Relaxed structures: P-4m2 AlInAs2(100) [zincblende (110)] on Fd-3m Ge(110)

1 cell of AlInAs2(100) on 1 of Ge(110), with [010] along [1-10]; the film is strained by −3.4% and −4.1% in the plane and +2.9% along its normal. The learned potential PET-MAD placed the film on the substrate, for up to three pairs of terminations. DFT then relaxed up to 6 Å on each side of the interface, with the rest of the substrate held and the rest of the film rigid, and the same atoms of each slab alone.

The interface (6 Al, 12 As, 22 Ge, 2 H and 6 In atoms), relaxed in r2SCAN+rVV10:
48
Lattice="4.0008 0 0 0 5.658 0 0 0 60.48" pbc="T T F"
H 0.011 1.942 6.814
H 2.002 5.136 6.811
Ge 0.004 2.852 8.056
Ge 2.004 4.229 8.056
Ge 2.004 0.001 10.028
Ge 0.004 1.418 10.027
Ge 0.002 2.829 12.03
Ge 2.003 4.246 12.03
Ge 2 0 14.031
Ge 0 1.415 14.031
Ge 0 2.829 16.031
Ge 2 4.244 16.031
Ge 2 0 18.031
Ge 0 1.415 18.031
Ge 0 2.829 20.032
Ge 2 4.244 20.032
Ge 2 0 22.032
Ge 0 1.415 22.032
Ge 3.997 2.834 24.028
Ge 1.996 4.249 24.036
Ge 3.994 1.408 26.018
Ge 1.994 5.654 26.044
Ge 3.992 2.908 27.95
Ge 1.991 4.306 28.092
As 3.99 1.546 29.985
Al 1.989 0.147 30.061
In 3.986 3.045 32.13
As 1.986 4.662 32.221
Al 1.984 0.242 34.33
As 3.985 1.596 34.294
In 3.982 3.056 36.445
As 1.983 4.668 36.446
Al 1.984 0.232 38.576
As 3.986 1.577 38.575
In 3.982 3.056 40.705
As 1.983 4.668 40.706
Al 1.984 0.232 42.836
As 3.986 1.577 42.836
In 3.982 3.056 44.966
As 1.983 4.668 44.967
Al 1.984 0.232 47.097
As 3.986 1.577 47.096
In 3.986 3.078 49.192
As 1.986 4.697 49.243
As 3.988 1.585 51.326
Al 1.988 0.23 51.426
In 3.98 3.501 53.023
As 1.982 4.925 53.692

The strained slab of P-4m2 AlInAs2(100) [zincblende (110)] alone (6 Al, 12 As and 6 In atoms), relaxed in r2SCAN+rVV10:
24
Lattice="4.0008 0 0 0 5.658 0 0 0 38.4" pbc="T T F"
As 3.977 1.744 7.195
Al 1.976 0.651 8.003
In 3.978 3.018 9.519
As 1.978 4.642 9.751
Al 1.978 0.257 11.848
As 3.978 1.624 11.761
In 3.977 3.059 13.941
As 1.977 4.671 13.943
Al 1.979 0.234 16.073
As 3.98 1.579 16.072
In 3.977 3.059 18.202
As 1.977 4.671 18.203
Al 1.979 0.234 20.333
As 3.98 1.579 20.333
In 3.977 3.059 22.463
As 1.977 4.671 22.464
Al 1.979 0.234 24.594
As 3.98 1.579 24.593
In 3.98 3.08 26.689
As 1.98 4.699 26.74
As 3.982 1.588 28.823
Al 1.982 0.233 28.923
In 3.974 3.504 30.52
As 1.976 4.928 31.189

The interface (6 Al, 12 As, 22 Ge, 2 H and 6 In atoms), relaxed in r2SCAN+rVV10:
48
Lattice="4.0008 0 0 0 5.658 0 0 0 60.48" pbc="T T F"
H 0.011 1.942 6.683
H 2.002 5.136 6.679
Ge 0.004 2.852 7.925
Ge 2.004 4.229 7.925
Ge 2.004 0.001 9.897
Ge 0.004 1.418 9.896
Ge 0.002 2.829 11.899
Ge 2.003 4.246 11.898
Ge 2 0 13.899
Ge 0 1.415 13.899
Ge 0 2.829 15.9
Ge 2 4.244 15.9
Ge 2 0 17.9
Ge 0 1.415 17.9
Ge 0 2.829 19.901
Ge 2 4.244 19.901
Ge 2 0 21.901
Ge 0 1.415 21.901
Ge 4 2.828 23.919
Ge 1.999 4.241 23.886
Ge 1.998 0.001 25.866
Ge 3.999 1.406 25.932
Ge 3.998 2.905 27.891
Ge 1.998 4.29 27.867
In 1.997 0.147 29.958
As 3.998 1.777 30.076
Al 3.996 3.084 32.179
As 1.996 4.431 32.166
In 1.995 0.238 34.3
As 3.996 1.849 34.303
Al 3.996 3.077 36.433
As 1.996 4.422 36.432
In 1.993 0.243 38.562
As 3.994 1.856 38.563
Al 3.996 3.077 40.693
As 1.996 4.422 40.693
In 1.993 0.243 42.823
As 3.994 1.856 42.824
Al 3.996 3.077 44.954
As 1.996 4.422 44.953
In 1.993 0.243 47.083
As 3.994 1.856 47.085
Al 3.995 3.103 49.175
As 1.995 4.462 49.252
As 3.998 1.832 51.264
In 1.998 0.206 51.494
Al 3.989 3.494 53.013
As 1.991 4.583 53.815

The strained slab of P-4m2 AlInAs2(100) [zincblende (110)] alone (6 Al, 12 As and 6 In atoms), relaxed in r2SCAN+rVV10:
24
Lattice="4.0008 0 0 0 5.658 0 0 0 38.4" pbc="T T F"
As 3.993 2.102 7.195
In 1.993 0.672 7.849
Al 3.995 3.063 9.466
As 1.995 4.431 9.568
In 1.995 0.266 11.701
As 3.995 1.886 11.656
Al 3.995 3.08 13.807
As 1.995 4.425 13.806
In 1.992 0.247 15.936
As 3.993 1.859 15.937
Al 3.995 3.08 18.067
As 1.995 4.425 18.067
In 1.992 0.247 20.197
As 3.993 1.859 20.198
Al 3.995 3.08 22.328
As 1.995 4.425 22.327
In 1.992 0.247 24.457
As 3.993 1.859 24.459
Al 3.994 3.106 26.549
As 1.994 4.465 26.626
As 3.997 1.835 28.638
In 1.997 0.21 28.868
Al 3.988 3.498 30.387
As 1.989 4.586 31.189
